Relaxed structures from a DFT study of an O vacancy near the interface of Si4O5N2 on Si(001)

They can include metastable forms and reference structures, such as a clean host or a free molecule. Learned potentials proposed many of the starting structures, and made any amorphous part.

A periodic cell (H6N22O53Si154, charge +2), relaxed in r2SCAN:
235
Lattice="11.5491 0 0 0 11.5491 0 -0.5436 -0.5228 28.8671" pbc="T T T"
O 10.927 7.39 0.179
O 3.309 11.326 0.311
O 0.403 11.351 0.297
Si 10.312 11.426 0.505
Si 2.191 3.576 0.636
Si 9.314 3.887 0.617
O 5.158 6.045 0.581
Si 4.576 7.556 0.635
Si 4.949 11.274 0.628
Si 5.214 3.314 0.857
Si 9.481 7.485 1.029
Si 2.276 7.6 1.007
Si 1.853 11.355 1.116
Si 9.557 1.8 1.805
O 5.573 8.096 1.805
Si 5.473 5.273 2.04
Si 1.777 5.536 2.006
Si 9.542 9.608 1.978
Si 5.483 1.471 2.139
Si 1.827 1.837 2.21
Si 9.372 5.553 2.259
Si 5.534 9.677 2.282
Si 1.813 9.428 2.373
Si 7.581 1.722 3.26
Si 11.347 1.855 3.402
Si 7.378 5.625 3.43
Si 11.401 5.564 3.433
Si 7.605 9.662 3.397
Si 3.633 5.564 3.491
Si 11.334 9.456 3.513
Si 3.68 1.726 3.617
Si 3.683 9.561 3.729
Si 7.483 3.65 4.724
Si 7.481 7.62 4.711
Si 7.568 -0.061 4.821
Si 11.364 3.695 4.849
Si 11.341 7.499 4.81
Si 11.349 11.445 4.778
Si 3.682 3.684 4.899
Si 3.679 7.509 4.862
Si 3.623 11.444 5.036
Si 9.39 7.522 6.131
Si 1.729 3.667 6.221
Si 5.625 3.657 6.199
Si 9.398 3.685 6.152
Si 1.718 7.524 6.175
Si 5.617 7.544 6.175
Si 1.651 11.42 6.242
Si 5.636 11.415 6.21
Si 9.462 11.429 6.189
Si 5.623 5.608 7.531
Si 9.395 5.611 7.526
Si 1.684 9.458 7.522
Si 5.588 9.466 7.538
Si 9.419 9.46 7.506
Si 1.701 1.763 7.597
Si 5.601 1.75 7.579
Si 9.431 1.777 7.563
Si 1.719 5.612 7.555
Si 3.654 1.722 8.902
Si 7.508 1.731 8.932
Si 11.342 1.753 8.945
Si 3.669 5.607 8.886
Si 7.504 5.599 8.926
Si 11.331 5.604 8.904
Si 3.619 9.466 8.854
Si 7.504 9.457 8.898
Si 11.333 9.456 8.892
Si 3.649 3.651 10.223
Si 3.626 7.56 10.229
Si 7.485 3.656 10.258
Si 11.348 3.67 10.274
Si 7.489 7.541 10.262
Si 11.347 7.55 10.254
Si 3.625 11.345 10.261
Si 7.485 11.354 10.305
Si 11.347 11.356 10.295
Si 5.521 -0.207 11.645
Si 1.748 3.616 11.607
Si 9.406 3.614 11.588
Si 5.548 3.658 11.597
Si 1.718 7.506 11.635
Si 5.537 7.603 11.593
Si 9.425 7.554 11.598
Si 9.422 -0.202 11.656
Si 1.735 11.33 11.669
Si 5.469 5.644 12.849
Si 9.442 5.572 12.829
Si 1.731 5.53 12.944
Si 1.722 1.711 13.028
Si 5.494 1.73 12.967
Si 9.399 1.722 13.009
Si 9.408 9.434 13.038
Si 1.773 9.404 13.056
Si 5.564 9.462 13.086
Si 7.463 5.719 14.013
Si -0.239 5.362 14.218
Si 7.413 1.722 14.297
Si 3.635 5.601 14.343
Si -0.222 1.656 14.378
Si 3.634 1.769 14.429
Si -0.194 9.32 14.357
Si 3.671 9.373 14.518
Si 7.512 9.563 14.47
Si 7.266 3.818 15.275
Si -0.118 7.269 15.517
Si 7.468 7.488 15.566
Si -0.246 11.239 15.716
Si 3.716 -0.174 15.775
Si 11.231 3.53 15.799
Si 3.546 3.73 15.801
Si 7.51 -0.017 15.928
Si 3.679 7.403 15.912
Si 9.453 6.916 16.643
Si 9.015 3.758 16.72
Si 5.573 4.383 16.813
Si 1.695 0.066 16.913
Si 5.741 6.731 16.962
Si 1.637 6.789 17.007
H 1.666 1.548 17.099
Si 1.599 4.22 17.12
Si 5.538 -0.102 17.298
Si 9.545 -0.017 17.256
N 9.255 5.325 17.411
O 8.258 2.66 17.763
O 5.39 10.031 18.211
O 9.144 10.234 18.221
N 9.685 7.566 18.309
O 1.305 7.784 18.302
N 5.602 1.278 18.432
O 6.014 3.896 18.363
O 10.141 0.969 18.479
O 6.281 6.912 18.53
Si 6.858 2.531 18.601
O 1.701 3.377 18.584
Si 9.651 5.936 18.931
Si 8.885 8.856 18.885
Si 1.868 -0.271 19.189
O 11.103 5.452 19.465
Si 4.436 9.837 19.539
N 3.544 -0.217 19.573
O 3.411 8.568 19.576
Si 4.488 1.226 19.788
Si 1.807 8.257 19.76
Si 7.076 6.911 19.937
Si 10.645 1.066 20.001
N 7.741 8.585 20.03
N 0.905 1.051 20.149
O 7.382 2.267 20.104
Si 1.812 2.879 20.112
N 8.473 5.859 20.143
N 1.211 9.896 20.131
N 3.367 2.372 20.594
O 1.384 6.976 20.733
O 7.53 -0.341 20.777
Si 0.407 5.622 20.848
O 5.397 9.64 20.825
O 10.461 -0.337 20.859
O 10.071 2.273 20.899
O 1.208 4.149 20.999
H 6.085 6.72 20.988
Si 6.992 9.721 21.099
Si 7.018 1.147 21.232
Si 0.476 10.96 21.242
N 5.338 1.113 21.32
Si 9.016 5.595 21.77
N 10.739 5.861 22.049
Si 3.882 1.537 22.117
H 2.987 0.384 22.19
O 8.677 4.079 22.218
Si 9.235 2.571 22.302
O 7.943 1.596 22.478
O 8.075 6.66 22.542
O 7.366 9.234 22.589
O 0.794 10.946 22.773
Si 7.246 7.793 23.349
O 5.657 7.441 23.366
O 10.216 2.326 23.547
O 3.985 2.089 23.637
Si 10.981 6.182 23.747
H 1.162 4.63 23.846
O 10.852 7.778 24.055
N 0.877 5.473 24.329
O 3.258 8.125 24.308
H 7.115 4.368 24.393
O 9.645 5.567 24.447
Si 1.12 11.095 24.392
O 2.642 0.018 24.555
Si 4.727 7.535 24.697
O 0.163 0.703 24.95
N 7.863 7.769 24.932
Si 3.696 1.164 24.995
Si 10.48 1.742 25.045
N 0.908 9.555 25.066
N 7.135 4.981 25.195
Si 10.932 8.818 25.317
O 4.628 6.054 25.381
Si 8.408 6.108 25.357
O 9.822 9.987 25.369
O 5.045 0.423 25.456
Si 2.228 8.563 25.504
O 9.198 0.966 25.633
N 5.398 8.652 25.817
O 10.851 2.977 25.991
Si 1.371 5.614 25.993
N 7.299 10.579 26.032
Si 7.076 8.861 26.05
O 3.074 2.077 26.154
Si 5.76 5.182 26.195
O 1.798 7.157 26.171
Si 8.924 11.038 26.247
O 2.523 4.575 26.447
O 2.982 9.444 26.613
Si 5.996 -0.032 26.709
O 10.887 7.998 26.702
N 5.139 3.716 26.833
N 0.035 5.348 27.044
N 8.905 6.202 26.967
Si 3.439 3.384 27.071
Si 4.464 9.143 27.166
O 6.56 1.326 27.391
Si -0.394 3.72 27.394
O 6.318 6.091 27.425
Si 10.486 6.603 27.448
O 7.479 8.419 27.562
O 9.262 10.999 27.827
N 5.115 10.572 27.882
Si 6.122 2.795 27.975
Si 7.651 6.836 27.975
O 0.767 2.878 28.129
O 4.349 7.917 28.194
O 7.484 3.507 28.476
O 9.964 3.703 28.45
H 1.23 7.336 28.514
N 3.21 3.03 28.76

A periodic cell (H6N22O53Si154, charge +2), relaxed in r2SCAN:
235
Lattice="11.5491 0 0 0 11.5491 0 -0.5436 -0.5228 28.8671" pbc="T T T"
O 10.924 7.358 0.174
O 0.399 11.35 0.316
O 3.308 11.328 0.332
Si 10.303 11.418 0.502
Si 2.198 3.567 0.634
Si 9.309 3.875 0.602
O 5.163 6.037 0.592
Si 4.583 7.549 0.637
Si 4.953 11.272 0.617
Si 5.216 3.303 0.838
Si 9.476 7.468 1.011
Si 2.28 7.592 1.001
Si 1.85 11.354 1.122
Si 9.555 1.796 1.81
O 5.572 8.093 1.815
Si 5.477 5.259 2.043
Si 1.783 5.532 2.016
Si 9.539 9.592 1.976
Si 5.489 1.47 2.142
Si 1.828 1.839 2.227
Si 9.37 5.543 2.253
Si 5.535 9.672 2.29
Si 1.812 9.414 2.379
Si 7.584 1.719 3.265
Si 11.345 1.855 3.405
Si 7.383 5.615 3.432
Si 11.4 5.557 3.429
Si 7.608 9.659 3.401
Si 3.638 5.553 3.495
Si 11.33 9.457 3.511
Si 3.688 1.721 3.619
Si 3.679 9.558 3.733
Si 7.486 3.648 4.733
Si 7.484 7.616 4.713
Si 7.573 -0.064 4.826
Si 11.346 7.496 4.812
Si 11.352 11.443 4.784
Si 3.685 3.681 4.91
Si 11.365 3.698 4.857
Si 3.686 7.502 4.87
Si 3.629 11.439 5.045
Si 9.394 7.524 6.133
Si 1.732 3.668 6.227
Si 5.63 3.656 6.207
Si 9.401 3.687 6.159
Si 1.722 7.525 6.178
Si 5.624 7.545 6.18
Si 1.653 11.423 6.246
Si 5.643 11.415 6.215
Si 9.465 11.432 6.193
Si 5.624 5.611 7.539
Si 9.4 5.615 7.531
Si 1.692 9.46 7.527
Si 5.594 9.469 7.543
Si 9.426 9.465 7.506
Si 1.706 1.766 7.604
Si 5.604 1.752 7.586
Si 9.437 1.78 7.568
Si 1.723 5.614 7.562
Si 3.659 1.727 8.908
Si 7.514 1.735 8.933
Si 11.346 1.757 8.949
Si 3.674 5.614 8.895
Si 7.51 5.607 8.933
Si 11.335 5.612 8.911
Si 3.627 9.471 8.859
Si 7.513 9.466 8.898
Si 11.338 9.463 8.894
Si 3.652 3.657 10.23
Si 3.631 7.569 10.237
Si 7.494 -0.186 10.306
Si 11.353 -0.186 10.298
Si 7.49 3.659 10.261
Si 11.354 3.676 10.276
Si 7.499 7.555 10.263
Si 11.353 7.561 10.258
Si 3.63 11.353 10.268
Si 5.531 -0.196 11.646
Si 1.752 3.625 11.613
Si 9.412 3.617 11.592
Si 5.555 3.659 11.601
Si 1.722 7.524 11.642
Si 5.55 7.624 11.595
Si 9.433 7.573 11.605
Si 1.738 -0.208 11.675
Si 9.428 -0.189 11.66
Si 9.449 5.582 12.821
Si 5.487 5.658 12.831
Si 1.734 5.545 12.942
Si 1.723 1.721 13.034
Si 5.499 1.732 12.979
Si 9.411 1.73 13.024
Si 9.414 9.456 13.048
Si 1.774 9.422 13.068
Si 5.573 9.484 13.093
Si 7.474 5.729 14.012
Si -0.238 5.375 14.217
Si 7.422 1.72 14.311
Si 3.656 5.625 14.315
Si -0.21 1.666 14.401
Si 3.632 1.766 14.438
Si -0.193 9.362 14.376
Si 3.677 9.408 14.524
Si 7.519 9.591 14.484
Si 7.278 3.825 15.271
Si -0.124 7.295 15.497
Si 7.475 7.503 15.556
Si -0.214 -0.282 15.765
Si 3.686 -0.158 15.817
Si 11.246 3.55 15.81
Si 3.567 3.756 15.754
Si 3.695 7.426 15.882
Si 7.528 0 15.965
Si 9.455 6.942 16.648
Si 9.02 3.769 16.73
Si 5.581 4.397 16.801
Si 1.65 6.804 16.95
Si 1.694 0.067 17.035
Si 5.746 6.748 16.952
H 1.674 1.562 17.115
Si 1.647 4.286 17.073
Si 5.531 -0.079 17.312
Si 9.578 0.019 17.322
N 9.247 5.345 17.397
O 8.252 2.679 17.769
O 5.362 10.064 18.222
O 9.156 10.24 18.228
O 6.013 3.911 18.347
N 9.68 7.58 18.309
O 1.318 7.761 18.256
N 5.594 1.293 18.442
O 10.158 0.99 18.53
O 1.865 3.571 18.546
O 6.282 6.933 18.515
Si 6.85 2.543 18.613
Si 9.645 5.949 18.924
Si 8.941 8.882 18.948
Si 1.796 -0.18 19.378
O 11.091 5.454 19.443
O 3.406 8.577 19.539
Si 4.402 9.865 19.548
N 3.515 -0.193 19.625
Si 1.804 8.254 19.714
Si 4.477 1.25 19.807
Si 7.074 6.935 19.926
Si 10.787 1.11 20.041
N 0.964 1.323 19.975
Si 1.825 2.91 20.033
N 7.739 8.601 20.035
O 7.361 2.287 20.118
N 8.463 5.872 20.131
N 1.164 9.842 20.134
N 3.399 2.436 20.571
O 1.384 6.974 20.693
O 7.511 -0.331 20.791
O 10.52 -0.316 20.809
Si 0.414 5.62 20.817
O 5.38 9.635 20.822
O 10.087 2.271 20.927
O 1.212 4.168 20.959
H 6.079 6.737 20.973
Si 6.971 9.731 21.099
Si 6.998 1.16 21.247
N 5.321 1.116 21.347
Si 0.046 10.165 21.42
Si 9.014 5.593 21.751
N 10.739 5.859 22.03
Si 3.847 1.585 22.102
H 2.894 0.48 22.172
O 8.667 4.084 22.205
Si 9.232 2.573 22.293
O 7.933 1.607 22.487
O 8.076 6.654 22.541
O 7.344 9.233 22.592
O 0.738 10.817 22.73
Si 7.238 7.786 23.334
O 5.649 7.425 23.365
O 3.969 2.095 23.647
O 10.18 2.358 23.571
Si 10.976 6.168 23.724
H 1.213 4.667 23.795
O 10.837 7.759 24.064
N 0.872 5.463 24.319
O 3.247 8.112 24.318
Si 1.088 11.042 24.319
H 7.107 4.358 24.378
O 9.649 5.551 24.446
O 2.608 -0.009 24.512
Si 4.717 7.523 24.69
O 0.138 0.66 24.886
N 7.853 7.753 24.925
Si 3.663 1.132 24.965
Si 10.479 1.716 25.025
N 0.898 9.532 25.088
N 7.13 4.965 25.186
Si 8.406 6.093 25.337
Si 10.927 8.796 25.323
O 5.01 0.383 25.444
O 4.619 6.043 25.381
O 9.808 9.957 25.385
Si 2.215 8.544 25.515
O 9.199 0.949 25.644
N 5.391 8.638 25.815
O 10.879 2.923 26.002
Si 1.365 5.592 25.977
Si 7.071 8.846 26.038
N 7.291 10.565 26.03
O 3.067 2.031 26.16
Si 5.754 5.168 26.18
O 1.803 7.13 26.187
Si 8.917 11.023 26.244
O 2.51 4.542 26.434
O 2.972 9.418 26.633
Si 5.979 -0.047 26.683
O 10.884 7.976 26.713
N 5.13 3.701 26.821
Si 3.431 3.352 27.046
N 0.031 5.323 27.037
N 8.897 6.182 26.956
Si 4.461 9.128 27.161
O 6.545 1.311 27.369
Si -0.394 3.695 27.384
O 6.31 6.067 27.424
Si 10.479 6.575 27.437
O 7.471 8.403 27.555
O 9.251 10.984 27.833
Si 6.116 2.78 27.949
N 5.109 10.562 27.88
Si 7.644 6.819 27.956
O 0.758 2.863 28.151
O 4.364 7.912 28.207
O 9.96 3.686 28.443
O 7.476 3.485 28.47
H 1.224 7.327 28.513
N 3.21 3.018 28.754

A periodic cell (H6N22O53Si154, charge +1, net moment 1 μB), relaxed in r2SCAN:
235
Lattice="11.5491 0 0 0 11.5491 0 -0.5436 -0.5228 28.8671" pbc="T T T"
O 10.901 7.282 0.155
O 0.381 11.342 0.31
O 3.289 11.316 0.336
Si 9.283 3.828 0.546
Si 10.284 11.408 0.493
Si 2.184 3.545 0.648
O 5.134 6.013 0.589
Si 4.562 7.527 0.644
Si 4.935 11.247 0.61
Si 5.179 3.269 0.807
Si 9.456 7.435 0.991
Si 2.262 7.577 1.009
Si 1.83 11.343 1.121
Si 9.55 1.782 1.81
O 5.555 8.069 1.821
Si 5.461 5.223 2.028
Si 1.786 5.516 2.027
Si 9.538 9.566 1.959
Si 5.48 1.451 2.132
Si 1.826 1.822 2.243
Si 9.372 5.502 2.216
Si 5.527 9.653 2.284
Si 1.805 9.406 2.382
Si 7.577 1.714 3.261
Si 11.341 1.854 3.411
Si 11.393 5.547 3.421
Si 7.385 5.592 3.407
Si 7.607 9.647 3.391
Si 3.643 5.546 3.502
Si 11.323 9.453 3.511
Si 3.693 1.714 3.627
Si 3.677 9.556 3.735
Si 7.491 3.645 4.734
Si 7.494 7.6 4.7
Si 7.579 -0.072 4.821
Si 11.351 7.491 4.81
Si 11.357 11.441 4.789
Si 3.694 3.677 4.919
Si 11.371 3.699 4.863
Si 3.696 7.5 4.874
Si 3.64 11.435 5.054
Si 9.402 7.531 6.133
Si 9.471 -0.107 6.197
Si 1.741 3.679 6.236
Si 5.641 3.668 6.215
Si 9.409 3.698 6.164
Si 1.731 7.532 6.184
Si 5.638 7.553 6.182
Si 5.656 11.424 6.224
Si 1.663 11.434 6.255
Si 9.419 5.629 7.538
Si 1.712 9.472 7.538
Si 9.445 9.476 7.51
Si 1.726 1.781 7.617
Si 5.625 1.767 7.598
Si 9.454 1.794 7.574
Si 1.744 5.626 7.577
Si 5.645 5.625 7.551
Si 5.618 9.479 7.553
Si 3.681 1.759 8.927
Si 7.537 1.762 8.945
Si 3.698 5.638 8.914
Si 7.533 5.635 8.946
Si 11.353 5.637 8.923
Si 3.652 9.499 8.874
Si 7.539 9.492 8.91
Si 11.357 9.489 8.904
Si 11.365 1.784 8.96
Si -0.168 -0.155 10.312
Si 3.666 -0.161 10.287
Si 7.529 -0.156 10.319
Si -0.169 3.704 10.294
Si 3.689 3.688 10.264
Si 7.525 3.689 10.274
Si -0.168 7.59 10.271
Si 3.665 7.598 10.255
Si 7.534 7.585 10.278
Si 1.776 3.674 11.639
Si 5.605 3.699 11.633
Si 9.441 3.655 11.617
Si 9.466 7.615 11.628
Si 5.589 7.667 11.613
Si 1.769 -0.159 11.691
Si 5.574 -0.152 11.667
Si 9.461 -0.146 11.682
Si 1.753 7.569 11.656
Si 9.488 5.624 12.843
Si 5.552 5.707 12.858
Si 5.571 1.772 13.019
Si 1.763 5.602 12.969
Si 1.756 1.772 13.059
Si 9.448 1.772 13.054
Si 1.815 9.472 13.078
Si 5.625 9.531 13.112
Si 9.459 9.504 13.073
Si 7.534 5.798 14.062
Si -0.21 5.455 14.259
Si 3.707 5.683 14.318
Si -0.177 1.729 14.439
Si 7.486 1.748 14.39
Si 3.682 1.824 14.444
Si -0.14 9.434 14.398
Si 3.722 9.469 14.531
Si 7.567 9.641 14.516
Si 7.331 3.882 15.304
Si -0.093 7.381 15.534
Si 7.573 7.577 15.611
Si -0.17 -0.217 15.796
Si 3.736 -0.092 15.821
Si -0.264 3.628 15.841
Si 3.624 3.817 15.757
Si 3.767 7.485 15.879
Si 7.623 0.002 16.055
Si 9.066 3.891 16.776
Si 5.628 4.475 16.825
Si 9.54 7.13 16.822
Si 1.72 6.862 16.924
Si 1.75 0.17 17.041
Si 5.822 6.835 16.97
H 1.735 1.668 17.063
Si 1.708 4.359 17.075
Si 5.58 -0.039 17.318
N 9.305 5.466 17.424
Si 9.691 -0.026 17.456
O 8.297 2.797 17.808
O 1.407 7.8 18.234
O 5.355 10.104 18.199
N 5.646 1.341 18.443
O 6.025 3.962 18.367
O 9.49 10.217 18.396
O 10.233 1.131 18.516
O 6.351 7.057 18.514
N 9.857 7.647 18.479
Si 6.89 2.61 18.63
O 1.96 3.688 18.56
Si 9.729 6.009 18.971
Si 1.827 -0.092 19.383
O 11.14 5.389 19.469
Si 9.53 8.998 19.485
N 3.551 -0.138 19.628
O 3.421 8.646 19.596
Si 4.439 9.915 19.557
Si 1.813 8.341 19.695
Si 4.527 1.295 19.803
Si 7.204 7.111 19.9
Si 10.842 1.294 20.035
N 1.024 1.451 19.967
Si 1.904 3.005 20.039
N 1.14 9.936 20.028
O 7.382 2.328 20.135
N 8.496 5.92 20.127
N 7.933 8.687 20.088
N 3.467 2.496 20.573
O 1.336 7.077 20.686
O 7.568 -0.287 20.829
Si 0.443 5.664 20.83
O 5.464 9.672 20.783
O 10.534 -0.062 20.85
O 10.127 2.466 20.907
H 6.187 6.912 20.932
O 1.319 4.259 20.994
Si 7.059 9.752 21.093
Si -0.236 10.079 21.095
Si 7.03 1.188 21.259
N 5.35 1.134 21.358
Si 9.003 5.633 21.736
N 10.737 5.86 22.029
H 2.882 0.494 22.082
Si 3.856 1.587 22.079
O 8.608 4.146 22.221
Si 9.235 2.662 22.272
O 7.97 1.656 22.486
O 8.097 6.691 22.565
O 7.316 9.274 22.634
O 0.451 10.328 22.603
Si 7.217 7.808 23.325
O 5.63 7.42 23.361
O 3.912 2.025 23.649
O 10.159 2.457 23.57
H 1.239 4.72 23.731
Si 10.938 6.145 23.721
O 10.75 7.729 24.061
Si 0.956 10.852 24.087
O 2.465 -0.093 24.332
H 7.06 4.353 24.341
N 0.843 5.453 24.305
O 3.21 8.079 24.322
O 9.629 5.51 24.464
O 0.012 0.519 24.576
Si 4.689 7.502 24.677
Si 3.532 1.004 24.901
Si 10.476 1.65 24.929
N 7.813 7.73 24.93
N 0.85 9.46 25.083
N 7.089 4.933 25.168
Si 8.364 6.067 25.317
Si 10.878 8.741 25.329
O 4.87 0.237 25.411
O 4.58 6.017 25.364
O 9.763 9.902 25.434
Si 2.171 8.492 25.52
O 9.194 0.917 25.604
N 5.354 8.609 25.817
O 11.019 2.751 25.972
Si 1.333 5.539 25.958
Si 7.036 8.819 26.037
N 7.25 10.542 26.021
O 2.998 1.921 26.13
Si 5.71 5.133 26.157
O 1.797 7.067 26.209
Si 8.878 11.009 26.236
O 2.455 4.451 26.388
Si 5.902 -0.094 26.635
O 2.926 9.376 26.637
O 10.867 7.899 26.708
N 5.072 3.658 26.782
N 8.849 6.141 26.945
Si 3.379 3.263 26.994
N -0.012 5.241 27.003
Si 4.419 9.094 27.157
O 6.462 1.286 27.281
Si -0.409 3.598 27.333
O 6.269 6.019 27.414
Si 10.441 6.498 27.415
O 7.427 8.37 27.558
O 9.207 11.004 27.834
Si 6.057 2.739 27.907
Si 7.603 6.782 27.941
N 5.072 10.529 27.872
O 0.694 2.82 28.215
O 4.341 7.886 28.213
O 9.86 3.573 28.289
O 7.404 3.431 28.477
H 1.194 7.3 28.524
N 3.171 2.968 28.721

A periodic cell (H6N22O53Si154), relaxed in r2SCAN:
235
Lattice="11.5491 0 0 0 11.5491 0 -0.5436 -0.5228 28.8671" pbc="T T T"
O 10.92 7.35 0.131
O 3.31 11.333 0.319
O 0.409 11.364 0.298
Si 9.313 3.86 0.534
Si 10.314 11.425 0.497
O 5.142 6.044 0.58
Si 4.575 7.561 0.63
Si 4.954 11.273 0.615
Si 2.182 3.59 0.676
Si 5.178 3.301 0.838
Si 9.484 7.482 0.99
Si 2.279 7.605 1.008
Si 1.856 11.367 1.121
Si 9.571 1.805 1.792
O 5.575 8.094 1.803
Si 5.476 5.261 2.026
Si 1.802 5.551 2.035
Si 9.565 9.598 1.967
Si 5.487 1.47 2.134
Si 1.842 1.84 2.236
Si 9.412 5.534 2.196
Si 5.547 9.678 2.272
Si 1.825 9.435 2.375
Si 7.592 1.729 3.251
Si 11.354 1.863 3.407
Si 7.413 5.609 3.388
Si 11.412 5.571 3.432
Si 7.624 9.659 3.386
Si 3.663 5.574 3.507
Si 11.349 9.461 3.517
Si 3.701 1.728 3.634
Si 3.701 9.569 3.729
Si 7.505 3.658 4.72
Si 7.509 7.609 4.691
Si 7.589 -0.059 4.812
Si 11.36 7.505 4.817
Si 11.367 11.453 4.784
Si 3.706 3.693 4.912
Si 11.381 3.707 4.856
Si 3.705 7.521 4.875
Si 3.647 11.446 5.048
Si 9.409 7.533 6.136
Si 9.48 -0.107 6.192
Si 1.75 3.682 6.233
Si 5.653 3.674 6.208
Si 9.417 3.701 6.159
Si 1.74 7.533 6.189
Si 5.653 7.554 6.177
Si 5.665 11.424 6.216
Si 1.673 11.431 6.252
Si 5.655 5.625 7.547
Si 9.417 5.628 7.539
Si 1.71 9.471 7.538
Si 5.625 9.477 7.547
Si 9.445 9.476 7.511
Si 1.73 1.777 7.609
Si 5.633 1.764 7.586
Si 9.457 1.791 7.57
Si 1.746 5.624 7.579
Si 3.687 1.743 8.915
Si 7.538 1.751 8.943
Si 3.704 5.627 8.911
Si 11.351 5.623 8.926
Si 3.654 9.484 8.867
Si 7.54 9.482 8.913
Si 11.357 9.478 8.907
Si 11.37 1.772 8.956
Si 7.533 5.624 8.953
Si -0.175 -0.168 10.314
Si 3.665 -0.181 10.279
Si 7.524 -0.169 10.322
Si -0.177 3.685 10.294
Si 3.695 3.668 10.251
Si 7.519 3.671 10.277
Si -0.176 7.577 10.275
Si 3.662 7.586 10.255
Si 7.53 7.575 10.287
Si 9.431 3.618 11.62
Si 1.781 3.657 11.618
Si 5.597 3.664 11.635
Si 5.58 7.646 11.618
Si 9.462 7.59 11.637
Si 1.768 -0.183 11.683
Si 5.565 -0.183 11.666
Si 9.454 -0.167 11.687
Si 1.746 7.548 11.656
Si 9.487 5.587 12.838
Si 5.54 5.676 12.851
Si 5.556 1.73 13.024
Si 1.751 1.757 13.033
Si 1.766 5.573 12.963
Si 9.421 1.738 13.075
Si 1.798 9.449 13.082
Si 5.608 9.505 13.127
Si 9.446 9.482 13.08
Si 7.523 5.726 14.039
Si -0.206 5.402 14.243
Si 3.704 5.668 14.322
Si -0.171 1.708 14.41
Si 7.45 1.666 14.419
Si 3.657 1.807 14.434
Si -0.157 9.413 14.407
Si 3.698 9.45 14.543
Si 7.555 9.585 14.526
Si 7.301 3.817 15.293
Si -0.103 7.335 15.505
Si 7.572 7.497 15.58
Si -0.184 -0.211 15.785
Si 3.664 -0.098 15.821
Si -0.265 3.572 15.844
Si 3.615 3.795 15.751
Si 3.764 7.468 15.9
Si 7.556 -0.096 16.116
Si 9.039 3.771 16.748
Si 5.616 4.444 16.825
Si 9.53 6.98 16.764
Si 1.702 6.801 16.893
Si 5.84 6.808 16.976
Si 1.701 0.157 17.095
H 1.69 1.662 17.105
Si 1.712 4.349 17.068
Si 5.448 -0.118 17.354
Si 9.683 -0.05 17.44
N 9.282 5.334 17.413
O 8.245 2.695 17.787
O 4.987 10.033 18.183
O 1.35 7.606 18.275
O 9.688 10.134 18.316
O 5.994 3.898 18.358
N 9.879 7.492 18.397
O 10.163 1.1 18.542
N 5.601 1.268 18.477
O 6.439 7.093 18.493
Si 6.848 2.542 18.626
O 2.019 3.854 18.614
Si 9.719 5.88 18.951
Si 9.8 8.89 19.34
Si 1.746 0.105 19.49
O 11.091 5.23 19.517
Si 4.182 9.915 19.636
N 3.467 -0.058 19.742
Si 4.499 1.314 19.85
Si 1.384 8.097 19.793
N 0.949 1.66 19.912
Si 7.33 7.167 19.858
O 2.861 8.915 19.883
Si 10.792 1.348 20.036
Si 1.912 3.09 20.05
O 7.324 2.318 20.148
N 8.499 5.882 20.129
N 8.16 8.714 20.061
N -0.111 9.003 20.198
N 3.474 2.564 20.585
O 5.441 9.567 20.632
O 7.487 -0.291 20.757
O 1.383 6.771 20.752
O 10.608 -0.053 20.872
O 10.026 2.471 20.917
Si 0.365 5.5 20.901
H 6.298 7.085 20.894
Si 7.067 9.714 20.975
Si 0.354 10.496 20.967
O 1.265 4.156 21.131
Si 6.981 1.169 21.266
N 5.307 1.141 21.41
Si 8.952 5.594 21.755
Si 3.84 1.693 22.118
N 10.674 5.784 22.065
H 2.786 0.681 22.164
Si 9.166 2.649 22.3
O 8.51 4.123 22.258
O 7.936 1.602 22.497
O 7.265 9.256 22.536
O 0.895 10.511 22.516
O 8.075 6.678 22.571
Si 7.2 7.823 23.294
O 5.62 7.417 23.358
O 10.123 2.473 23.577
O 3.96 2.139 23.686
H 1.222 4.715 23.744
Si 10.927 6.151 23.73
O 10.779 7.751 24.023
Si 1.107 10.94 24.091
N 0.841 5.466 24.305
O 3.227 8.109 24.307
O 2.583 -0.019 24.43
H 7.049 4.414 24.353
O 0.071 0.563 24.495
O 9.623 5.544 24.493
Si 4.699 7.532 24.683
Si 3.623 1.116 24.949
Si 10.532 1.676 24.918
N 7.814 7.787 24.9
N 0.884 9.51 25.016
N 7.087 4.987 25.184
Si 8.357 6.126 25.323
Si 10.911 8.783 25.278
O 4.971 0.367 25.433
O 4.583 6.062 25.397
O 9.792 9.938 25.392
Si 2.189 8.529 25.498
O 9.277 0.941 25.633
N 5.366 8.663 25.8
O -0.436 2.78 25.94
Si 1.338 5.576 25.956
Si 7.048 8.873 26.02
N 7.286 10.594 26.019
O 3.034 1.993 26.171
Si 5.719 5.181 26.189
O 1.796 7.11 26.182
Si 8.924 11.03 26.237
O 2.469 4.51 26.414
O 2.937 9.412 26.618
Si 5.96 -0.033 26.668
O 10.893 7.942 26.66
N 5.09 3.708 26.818
N 8.854 6.213 26.942
Si 3.396 3.333 27.042
N -0.015 5.28 26.991
Si 4.433 9.144 27.148
O 6.524 1.334 27.343
Si -0.395 3.629 27.315
O 6.283 6.078 27.432
Si 10.453 6.555 27.395
O 7.434 8.426 27.542
O 9.244 10.988 27.829
N 5.091 10.575 27.864
Si 6.069 2.785 27.952
Si 7.616 6.846 27.952
O 0.689 2.88 28.238
O 9.823 3.554 28.195
O 4.348 7.929 28.198
O 7.391 3.51 28.534
H 1.214 7.316 28.518
N 3.172 3.021 28.75
